Relaxed structures: In0.125Ga0.875As0.5625P0.4375/Al0.8125Ga0.1875As on AlAs0.9375P0.0625(001)

Each layer is strained to the substrate's lattice, and an alloy is one quasirandom cell.

Bulk In0.125Ga0.875As0.5625P0.4375, strained in its (001) plane (9 As, 14 Ga, 2 In and 7 P atoms), relaxed in r2SCAN+rVV10:
32
Lattice="7.9946 0 0 0 7.9946 0 0 0 11.1416" pbc="T T T"
Ga 4.024 0.022 0.627
Ga 0.01 3.932 0.627
Ga 3.993 3.984 0.587
In 7.967 0.063 0.677
As 5.985 3.892 1.983
P 5.88 0.112 2.062
As 2.015 3.98 2.066
As 2.105 0.005 2.151
In 5.98 6.021 3.442
Ga 5.923 1.977 3.488
Ga 2.02 5.975 3.516
Ga 2.065 2.008 3.551
P 4.02 2.004 4.912
As 7.969 1.99 4.883
As 0.065 5.999 4.97
As 3.936 5.988 5
Ga 7.959 0.017 6.349
Ga 4.03 0.066 6.309
Ga 4.041 3.928 6.296
Ga 7.952 3.976 6.336
As 2.011 0.028 7.703
P 5.981 0.016 7.688
As 2.026 3.969 7.677
P 5.969 3.985 7.667
Ga 5.976 2.016 9.028
Ga 5.933 5.985 8.99
Ga 2.014 2.009 9.106
Ga 2.066 5.988 9.062
P 7.987 2.081 10.325
P 4 1.995 10.407
As 7.979 5.916 10.353
P 4.018 6.007 10.429

A superlattice of the two layers (19 Al, 39 As, 25 Ga, 4 In and 9 P atoms), relaxed in r2SCAN:
96
Lattice="7.9946 0 0 0 7.9946 0 0 0 33.7342" pbc="T T T"
Ga 0.027 3.962 0.645
Ga 3.978 3.982 0.64
Ga 4.013 0.028 0.685
In 7.98 0.036 0.685
As 5.995 3.896 1.996
P 5.894 0.119 2.077
As 2.008 3.988 2.112
As 2.094 0.006 2.193
Ga 5.936 1.982 3.506
In 5.981 6.024 3.457
Ga 2.057 2.012 3.582
Ga 2.018 5.979 3.556
P 4.024 2.008 4.923
As 7.969 1.995 4.912
As 0.059 6.003 4.994
As 3.941 5.992 5.019
Ga 4.032 0.072 6.32
Ga 4.042 3.93 6.31
Ga 7.958 0.021 6.367
Ga 7.952 3.981 6.356
As 2.013 0.031 7.713
P 5.979 0.019 7.694
As 2.027 3.973 7.689
P 5.969 3.985 7.675
Ga 5.978 2.016 9.028
Ga 5.932 5.986 8.986
Ga 2.014 2.011 9.113
Ga 2.066 5.992 9.071
P 7.983 2.079 10.325
P 4.007 1.996 10.402
As 7.973 5.919 10.353
P 4.024 6.008 10.424
Ga 3.999 3.986 11.716
Ga 4.032 0.024 11.756
In 7.96 0.064 11.82
Ga 0.002 3.931 11.758
As 5.981 3.894 13.121
P 5.873 0.111 13.208
As 2.017 3.976 13.171
As 2.113 0.005 13.265
Ga 5.909 1.98 14.628
Ga 2.027 5.966 14.61
In 5.977 6.016 14.588
Ga 2.068 2.012 14.652
P 3.995 2.01 16.049
As 7.982 1.989 15.983
As 0.093 5.997 16.079
As 3.912 5.979 16.127
Al 0.022 0.019 17.439
Al 3.975 0.057 17.422
Ga 3.988 3.934 17.448
Al 0.011 3.97 17.423
As 5.99 0.011 18.816
As 6.004 3.979 18.832
As 2.004 0.027 18.863
As 1.991 3.963 18.858
Al 2.004 5.99 20.231
Ga 5.988 5.994 20.227
Al 1.995 1.997 20.291
Al 5.998 1.992 20.256
As 0 5.993 21.642
As 4.006 1.993 21.672
As 7.984 1.996 21.677
As 3.995 5.996 21.653
Ga 4.001 3.999 23.075
Al 7.989 4.002 23.066
Al 4.002 7.989 23.076
Al 7.99 7.984 23.067
As 1.992 3.998 24.482
As 6.001 3.998 24.488
As 1.996 7.99 24.476
As 5.999 7.99 24.483
Al 1.995 1.994 25.89
Al 5.999 1.996 25.892
Al 1.996 5.996 25.89
Al 5.999 5.996 25.892
As -0.001 1.997 27.312
As 3.998 1.985 27.296
As 3.998 6.007 27.287
As 7.993 5.995 27.304
Al 0.001 4.002 28.719
Ga 3.999 4.003 28.683
Al 4.002 7.986 28.722
Al 7.991 7.988 28.723
As 2.019 4.01 30.108
As 5.977 3.998 30.109
As 2.001 7.98 30.126
As 5.995 7.99 30.145
Al 2.022 2.005 31.496
Al 5.971 2.014 31.534
Al 2.018 5.989 31.547
Ga 5.98 5.976 31.552
As 0.018 2.084 32.852
As 0.005 5.914 32.925
As 3.975 1.992 32.952
As 3.997 6.011 32.999
